Relaxed structures: Li2ZnGeO4

Films of Li2ZnGeO4 were cut with (010) or (110) faces. Each has the bulk's composition, and bare surfaces. The in-plane lattice was held at the bulk's, and all atoms relaxed.

Li2ZnGeO4 (Pmn21), relaxed in PBEsol:
{"group": "Pmn2_1", "cell": {"a": 6.217, "b": 5.486, "c": 5.035}, "sites": [["Ge", "2a", 0, 0.3309, 0.0055], ["Li", "4b", 0.249, 0.8338, 0], ["O", "2a", 0, 0.3304, 0.357], ["O", "2a", 0, 0.6369, 0.8927], ["O", "4b", 0.2318, 0.1746, 0.8904], ["Zn", "2a", 0, 0.6654, 0.5016]]}

Li2ZnGeO4 (Pmn21), relaxed in r2SCAN+rVV10:
{"group": "Pmn2_1", "cell": {"a": 6.216, "b": 5.439, "c": 5.004}, "sites": [["Ge", "2a", 0, 0.3295, 0.0057], ["Li", "4b", 0.249, 0.8338, 0.9998], ["O", "2a", 0, 0.3293, 0.3574], ["O", "2a", 0, 0.6371, 0.8945], ["O", "4b", 0.2308, 0.1742, 0.8896], ["Zn", "2a", 0, 0.6684, 0.5013]]}

The (010) surface of Li2ZnGeO4 (Pmn21), 11.0 Å film, relaxed in HSE06:
32
Lattice="5.0367 0 0 0 6.2444 0 0 0 22.1493" pbc="T T F"
O 4.453 1.448 6.607
O 4.453 4.797 6.607
Li 2.592 1.549 6.696
Li 2.592 4.696 6.696
Ge 0.005 0 7.387
O 1.775 0 7.394
Zn 5.031 3.122 7.401
O 1.984 3.122 7.601
O 4.501 0 9.08
Zn 2.53 0 9.262
Ge 2.548 3.122 9.283
O 4.3 3.122 9.28
O 1.963 1.684 10.108
O 1.963 4.561 10.108
Li 5.028 1.552 10.153
Li 5.028 4.692 10.153
O 4.481 1.439 12.041
Li 2.51 1.57 11.996
Li 2.51 4.675 11.996
O 4.481 4.806 12.041
Ge 0.029 0 12.866
O 1.782 0 12.869
Zn 0.011 3.122 12.888
O 1.983 3.122 13.07
O 4.503 0 14.548
Zn 2.513 0 14.748
Ge 2.524 3.122 14.762
O 4.293 3.122 14.756
Li 0.074 1.573 15.453
O 1.934 1.675 15.542
O 1.934 4.57 15.542
Li 0.074 4.671 15.453

The (010) surface of Li2ZnGeO4 (Pmn21), 11.0 Å film, relaxed in PBEsol:
32
Lattice="5.0345 0 0 0 6.2173 0 0 0 22.1493" pbc="T T F"
O 4.454 1.452 6.583
O 4.454 4.765 6.583
Li 2.589 1.547 6.677
Li 2.589 4.671 6.677
Ge 0.005 0 7.387
O 1.787 0 7.39
Zn 5.028 3.109 7.409
O 1.977 3.109 7.583
O 4.495 0 9.09
Zn 2.53 0 9.249
Ge 2.545 3.109 9.274
O 4.31 3.109 9.278
O 1.955 1.665 10.114
O 1.955 4.552 10.114
Li 5.027 1.544 10.156
Li 5.027 4.673 10.156
O 4.472 1.444 12.035
Li 2.509 1.565 11.993
Li 2.509 4.653 11.993
O 4.472 4.773 12.035
Ge 0.028 0 12.875
O 1.792 0 12.871
Zn 0.013 3.109 12.9
O 1.978 3.109 13.06
O 4.494 0 14.566
Zn 2.51 0 14.74
Ge 2.522 3.109 14.763
O 4.305 3.109 14.759
Li 0.071 1.562 15.472
Li 0.071 4.655 15.472
O 1.937 1.656 15.567
O 1.937 4.561 15.567

The (010) surface of Li2ZnGeO4 (Pmn21), 11.0 Å film, relaxed in r2SCAN:
32
Lattice="5.0245 0 0 0 6.2285 0 0 0 22.1493" pbc="T T F"
O 4.446 1.449 6.608
O 4.446 4.78 6.608
Li 2.58 1.548 6.681
Li 2.58 4.68 6.681
Ge 0.007 0 7.398
O 1.779 0 7.402
Zn 5.018 3.114 7.418
O 1.979 3.114 7.6
O 4.491 0 9.093
Zn 2.524 0 9.266
Ge 2.541 3.114 9.285
O 4.296 3.114 9.289
O 1.952 1.675 10.113
O 1.952 4.553 10.113
Li 5.016 1.547 10.161
Li 5.016 4.681 10.161
O 4.464 1.439 12.036
Li 2.504 1.567 11.988
Li 2.504 4.662 11.988
O 4.464 4.79 12.036
Ge 0.029 0 12.864
O 1.784 0 12.861
Zn 0.012 3.114 12.884
O 1.979 3.114 13.056
O 4.492 0 14.549
Zn 2.505 0 14.732
O 4.292 3.114 14.747
Ge 2.519 3.114 14.751
Li 0.067 1.566 15.468
O 1.934 1.666 15.541
O 1.934 4.563 15.541
Li 0.067 4.663 15.468

The (010) surface of Li2ZnGeO4 (Pmn21), 11.0 Å film, relaxed in r2SCAN+rVV10:
32
Lattice="5.004 0 0 0 6.2159 0 0 0 22.1493" pbc="T T F"
O 4.428 1.447 6.617
O 4.428 4.769 6.617
Li 2.566 1.547 6.683
Li 2.566 4.669 6.683
Ge 0.007 0 7.41
O 1.779 0 7.413
Zn 4.996 3.108 7.433
O 1.975 3.108 7.608
O 4.477 0 9.106
Zn 2.513 0 9.277
Ge 2.53 3.108 9.294
O 4.285 3.108 9.302
O 1.939 1.671 10.122
O 1.939 4.545 10.122
Li 4.995 1.543 10.166
Li 4.995 4.673 10.166
O 4.441 1.437 12.027
Li 2.493 1.565 11.983
Li 2.493 4.651 11.983
O 4.441 4.779 12.027
O 1.783 0 12.847
Ge 0.028 0 12.855
Zn 0.011 3.108 12.872
O 1.975 3.108 13.043
O 4.477 0 14.542
Zn 2.494 0 14.717
Ge 2.509 3.108 14.74
O 4.281 3.108 14.737
Li 0.064 1.561 15.466
O 1.926 1.661 15.533
O 1.926 4.555 15.533
Li 0.064 4.655 15.466

The (110) surface of Li2ZnGeO4 (Pmn21), 8.2 Å film, relaxed in HSE06:
32
Lattice="8.3075 0 0 0 5.0367 0 0 0 20.5315" pbc="T T F"
O 7.305 1.97 6.629
Zn 7.103 0.105 6.807
Li 5.523 2.585 6.927
O 5.348 4.45 6.981
O 1.767 1.893 7.618
Li 1.875 0.067 7.668
Ge 0.188 2.502 7.83
O 0.17 4.278 7.793
Ge 4.801 0.018 8.547
O 4.837 1.774 8.506
Li 3.051 2.503 8.835
O 3.186 4.475 8.887
O 7.885 1.989 9.43
Li 7.849 5.033 9.632
O 5.942 4.505 9.773
Zn 6.065 2.529 9.882
Zn 2.51 0.01 10.65
O 2.634 1.987 10.758
Li 0.726 2.514 10.899
O 0.691 4.507 11.101
O 5.39 1.956 11.645
Li 5.525 5.021 11.696
Ge 3.775 2.536 11.985
O 3.739 4.293 12.026
O 0.098 1.76 12.739
Ge 0.08 5.02 12.701
Li 6.701 2.585 12.863
O 6.809 4.411 12.913
Li 3.053 0.067 13.605
O 3.228 1.931 13.55
Zn 1.472 2.623 13.725
O 1.271 4.488 13.903

The (110) surface of Li2ZnGeO4 (Pmn21), 8.2 Å film, relaxed in PBEsol:
32
Lattice="8.2919 0 0 0 5.0345 0 0 0 20.5315" pbc="T T F"
O 7.269 1.969 6.612
Zn 7.061 0.117 6.858
Li 5.487 2.581 6.912
O 5.307 4.45 6.972
Li 1.872 0.063 7.645
O 1.771 1.897 7.602
Ge 0.179 2.497 7.822
O 0.163 4.288 7.799
O 4.815 1.787 8.513
Ge 4.782 0.018 8.562
Li 3.031 2.501 8.851
O 3.156 4.465 8.897
O 7.866 1.973 9.437
Li 7.843 5.024 9.628
O 5.942 4.499 9.785
Zn 6.056 2.528 9.873
Zn 2.504 0.01 10.659
O 2.618 1.981 10.746
Li 0.717 2.507 10.904
O 0.694 4.49 11.095
O 5.404 1.947 11.634
Li 5.528 5.019 11.68
Ge 3.777 2.535 11.97
O 3.745 4.304 12.018
O 0.105 1.77 12.732
Ge 0.088 5.014 12.709
Li 6.688 2.58 12.887
O 6.788 4.415 12.93
Li 3.073 0.063 13.619
O 3.253 1.933 13.56
Zn 1.499 2.634 13.673
O 1.29 4.486 13.92

The (110) surface of Li2ZnGeO4 (Pmn21), 8.2 Å film, relaxed in r2SCAN:
32
Lattice="8.2863 0 0 0 5.0245 0 0 0 20.5315" pbc="T T F"
O 7.278 1.969 6.628
Zn 7.074 0.11 6.84
Li 5.484 2.573 6.909
O 5.319 4.443 6.983
Li 1.882 0.058 7.642
O 1.772 1.892 7.608
Ge 0.189 2.494 7.83
O 0.171 4.275 7.806
O 4.821 1.779 8.516
Ge 4.785 0.02 8.559
Li 3.038 2.497 8.848
O 3.169 4.459 8.895
O 7.868 1.972 9.432
Li 7.838 5.016 9.629
O 5.936 4.495 9.781
Zn 6.059 2.523 9.881
Zn 2.495 0.011 10.65
O 2.618 1.983 10.75
Li 0.716 2.504 10.903
O 0.685 4.485 11.099
O 5.385 1.946 11.636
Li 5.516 5.009 11.683
Ge 3.768 2.532 11.972
O 3.733 4.292 12.016
O 0.097 1.762 12.725
Ge 0.078 5.006 12.701
Li 6.672 2.57 12.889
O 6.782 4.404 12.923
O 3.235 1.931 13.548
Li 3.07 0.061 13.622
Zn 1.48 2.622 13.692
O 1.276 4.481 13.904

The (110) surface of Li2ZnGeO4 (Pmn21), 8.2 Å film, relaxed in r2SCAN+rVV10:
32
Lattice="8.2597 0 0 0 5.004 0 0 0 20.5315" pbc="T T F"
O 7.252 1.967 6.633
Zn 7.05 0.108 6.848
Li 5.456 2.56 6.908
O 5.294 4.426 6.987
Li 1.886 0.053 7.632
O 1.779 1.885 7.6
Ge 0.196 2.483 7.833
O 0.176 4.263 7.818
O 4.804 1.779 8.522
Ge 4.769 0.02 8.566
Li 3.028 2.486 8.853
O 3.153 4.437 8.899
O 7.853 1.956 9.434
Li 7.818 4.993 9.627
O 5.924 4.48 9.786
Zn 6.048 2.512 9.883
Zn 2.478 0.01 10.648
O 2.603 1.978 10.746
Li 0.709 2.491 10.905
O 0.673 4.458 11.097
O 5.373 1.935 11.632
Li 5.499 4.988 11.678
Ge 3.758 2.522 11.965
O 3.722 4.281 12.01
O 0.091 1.761 12.713
Ge 0.071 4.985 12.698
Li 6.64 2.555 12.899
O 6.748 4.387 12.932
O 3.232 1.924 13.545
Li 3.071 0.058 13.624
Zn 1.476 2.61 13.683
O 1.274 4.469 13.899
